Relaxed structures: I4/mcm SrS2(100) on P4/nmm BiOCl(001)

2 cells of SrS2(100) on 6 of BiOCl(001), with [001] along [100]; the film is strained by +2.0% and −4.3% in the plane and +2.2% along its normal. The learned potential PET-MAD placed the film on the substrate, for up to three pairs of terminations. DFT then relaxed up to 6 Å on each side of the interface, with the rest of the substrate held and the rest of the film rigid, and the same atoms of each slab alone.

The interface (36 Bi, 36 Cl, 36 O, 48 S and 24 Sr atoms), relaxed in r2SCAN+rVV10:
180
Lattice="7.7858 0 0 0 11.6787 0 0 0 53.76" pbc="T T F"
Cl 1.946 0.004 7.149
Cl 5.839 0.004 7.149
Cl 1.946 3.897 7.149
Cl 5.839 3.897 7.149
Cl 1.946 7.79 7.149
Cl 5.839 7.79 7.149
Bi 3.888 1.946 8.525
Bi 7.781 1.946 8.525
Bi 3.888 5.839 8.525
Bi 7.781 5.839 8.525
Bi 3.888 9.732 8.525
Bi 7.781 9.732 8.525
O 3.892 0.004 9.779
O 7.785 0.004 9.779
O 1.945 1.949 9.777
O 5.838 1.949 9.777
O 3.892 3.897 9.779
O 7.785 3.897 9.779
O 1.945 5.842 9.777
O 5.838 5.842 9.777
O 3.892 7.79 9.779
O 7.785 7.79 9.779
O 1.945 9.735 9.777
O 5.838 9.735 9.777
Bi 1.944 0.005 11.027
Bi 5.837 0.005 11.027
Bi 1.944 3.898 11.027
Bi 5.837 3.898 11.027
Bi 1.944 7.79 11.027
Bi 5.837 7.79 11.027
Cl 0 1.946 12.367
Cl 3.893 1.946 12.367
Cl 0 5.839 12.367
Cl 3.893 5.839 12.367
Cl 0 9.732 12.367
Cl 3.893 9.732 12.367
Cl 1.946 0 14.542
Cl 5.839 0 14.542
Cl 1.946 3.893 14.542
Cl 5.839 3.893 14.542
Cl 1.946 7.786 14.542
Cl 5.839 7.786 14.542
Bi 0 1.946 15.872
Bi 3.893 1.946 15.872
Bi 0 5.839 15.872
Bi 3.893 5.839 15.872
Bi 0 9.732 15.872
Bi 3.893 9.732 15.872
O 0 0 17.13
O 3.893 0 17.13
O 1.946 1.946 17.13
O 5.839 1.946 17.13
O 0 3.893 17.13
O 3.893 3.893 17.13
O 1.946 5.839 17.13
O 5.839 5.839 17.13
O 0 7.786 17.13
O 3.893 7.786 17.13
O 1.946 9.732 17.13
O 5.839 9.732 17.13
Bi 1.946 0 18.389
Bi 5.839 0 18.389
Bi 1.946 3.893 18.389
Bi 5.839 3.893 18.389
Bi 1.946 7.786 18.389
Bi 5.839 7.786 18.389
Cl 0 1.946 19.719
Cl 3.893 1.946 19.719
Cl 0 5.839 19.719
Cl 3.893 5.839 19.719
Cl 0 9.732 19.719
Cl 3.893 9.732 19.719
Cl 1.946 0 21.894
Cl 5.839 0 21.894
Cl 1.946 3.893 21.894
Cl 5.839 3.893 21.894
Cl 1.946 7.786 21.894
Cl 5.839 7.786 21.894
Bi 0 1.945 23.154
Bi 3.893 1.945 23.154
Bi 3.899 5.858 23.275
Bi 7.78 5.858 23.275
Bi 0.006 9.714 23.279
Bi 3.887 9.714 23.28
O 5.839 1.932 24.392
O 1.947 1.958 24.393
O 0.006 3.9 24.426
O 3.887 3.9 24.426
O 3.899 11.671 24.431
O 7.78 11.671 24.431
O 1.947 5.87 24.533
O 5.84 5.869 24.53
O 1.946 9.7 24.533
O 5.84 9.702 24.537
O -0.001 7.785 24.609
O 3.893 7.785 24.609
Bi 5.839 0.05 25.662
Bi 1.946 0.065 25.734
Bi 1.946 3.843 25.659
Bi 5.839 3.83 25.726
Bi 1.946 7.795 25.831
Bi 5.839 7.773 25.834
Cl 0.004 1.95 26.905
Cl 3.89 1.95 26.905
Cl 3.987 5.631 27.171
Cl 7.691 5.631 27.172
Cl 0.09 9.931 27.173
Cl 3.803 9.931 27.173
S 1.949 7.075 29.317
S 5.841 8.452 29.309
S 1.948 0.947 29.443
S 5.842 2.882 29.46
Sr 0.019 4.925 30.217
Sr 3.879 4.926 30.217
Sr 3.911 10.59 30.221
Sr 7.773 10.589 30.222
S 1.948 2.608 30.746
S 5.843 1.221 30.76
S 5.843 7.064 30.886
S 1.948 8.454 30.9
S 5.842 4.173 32.476
S 1.949 5.542 32.498
S 5.842 9.971 32.501
S 1.949 11.349 32.482
Sr 0.002 1.919 33.185
Sr 3.897 1.919 33.181
Sr 0.002 7.757 33.28
Sr 3.897 7.756 33.274
S 1.952 4.082 34.019
S 5.84 11.43 34.022
S 5.84 5.569 34.059
S 1.953 9.946 34.057
S 1.963 1.192 35.606
S 5.829 2.644 35.61
S 1.963 7.032 35.606
S 5.829 8.484 35.61
Sr 0.003 4.838 36.36
Sr 3.896 4.839 36.377
Sr 0.003 10.677 36.36
Sr 3.896 10.679 36.377
S 5.864 1.187 37.132
S 1.935 2.646 37.132
S 5.864 7.026 37.132
S 1.935 8.486 37.132
S 5.856 4.112 38.726
S 1.936 5.564 38.73
S 5.856 9.951 38.726
S 1.936 11.403 38.73
Sr 0.003 1.919 39.497
Sr 3.896 1.918 39.479
Sr 0.003 7.759 39.497
Sr 3.896 7.757 39.479
S 1.971 4.107 40.251
S 5.828 5.566 40.252
S 1.971 9.946 40.251
S 5.828 11.405 40.252
S 1.954 1.163 41.814
S 5.842 2.674 41.819
S 1.954 7.002 41.814
S 5.842 8.513 41.819
Sr 0.005 4.837 42.626
Sr 3.895 4.837 42.635
Sr 0.005 10.677 42.626
Sr 3.895 10.676 42.635
S 5.846 1.228 43.355
S 1.951 2.603 43.356
S 5.846 7.068 43.355
S 1.951 8.442 43.356
S 5.845 4.215 45.062
S 1.949 5.459 45.064
S 5.845 10.054 45.062
S 1.949 11.298 45.064
Sr 0.002 1.911 45.626
Sr 3.897 1.917 45.628
Sr 0.002 7.75 45.626
Sr 3.897 7.757 45.628
S 1.95 3.987 46.576
S 5.843 5.682 46.581
S 1.95 9.826 46.576
S 5.843 11.522 46.581

The strained slab of I4/mcm SrS2(100) alone (48 S and 24 Sr atoms), relaxed in r2SCAN+rVV10:
72
Lattice="7.7858 0 0 0 11.6787 0 0 0 30.72" pbc="T T F"
S 1.953 1.054 6.719
S 5.847 2.776 6.719
S 1.953 6.893 6.719
S 5.847 8.616 6.718
Sr 0.007 4.835 7.674
Sr 3.9 4.835 7.673
Sr 0.007 10.674 7.673
Sr 3.9 10.674 7.673
S 5.848 1.286 8.228
S 1.953 2.545 8.227
S 5.848 7.126 8.227
S 1.953 8.384 8.227
S 5.847 4.151 9.929
S 1.954 5.519 9.929
S 5.847 9.991 9.929
S 1.954 11.358 9.929
Sr 3.901 1.915 10.646
Sr 3.901 7.755 10.646
Sr 0.007 1.916 10.651
Sr 0.007 7.756 10.651
S 1.957 4.08 11.468
S 5.845 5.59 11.468
S 1.957 9.92 11.468
S 5.845 11.429 11.468
S 1.968 1.19 13.034
S 5.834 2.642 13.038
S 1.968 7.029 13.034
S 5.834 8.481 13.038
Sr 0.008 4.835 13.788
Sr 3.901 4.836 13.806
Sr 0.008 10.674 13.788
Sr 3.901 10.676 13.806
S 5.869 1.184 14.56
S 1.941 2.644 14.56
S 5.869 7.024 14.56
S 1.941 8.483 14.56
S 5.861 4.109 16.154
S 1.941 5.561 16.158
S 5.861 9.948 16.154
S 1.941 11.4 16.158
Sr 0.008 1.917 16.926
Sr 3.901 1.915 16.908
Sr 0.008 7.756 16.926
Sr 3.901 7.754 16.908
S 1.976 4.104 17.68
S 5.833 5.563 17.68
S 1.976 9.943 17.68
S 5.833 11.403 17.68
S 1.959 1.16 19.242
S 5.847 2.671 19.247
S 1.959 6.999 19.242
S 5.847 8.51 19.247
Sr 0.01 4.835 20.055
Sr 3.9 4.834 20.063
Sr 0.01 10.674 20.055
Sr 3.9 10.673 20.063
S 5.852 1.226 20.783
S 1.956 2.6 20.784
S 5.852 7.065 20.783
S 1.956 8.44 20.784
S 5.85 4.212 22.49
S 1.954 5.456 22.492
S 5.85 10.051 22.49
S 1.954 11.295 22.492
Sr 0.007 1.908 23.054
Sr 3.902 1.915 23.056
Sr 0.007 7.748 23.054
Sr 3.902 7.754 23.056
S 1.955 3.984 24.005
S 5.848 5.679 24.01
S 1.955 9.824 24.005
S 5.848 11.519 24.01
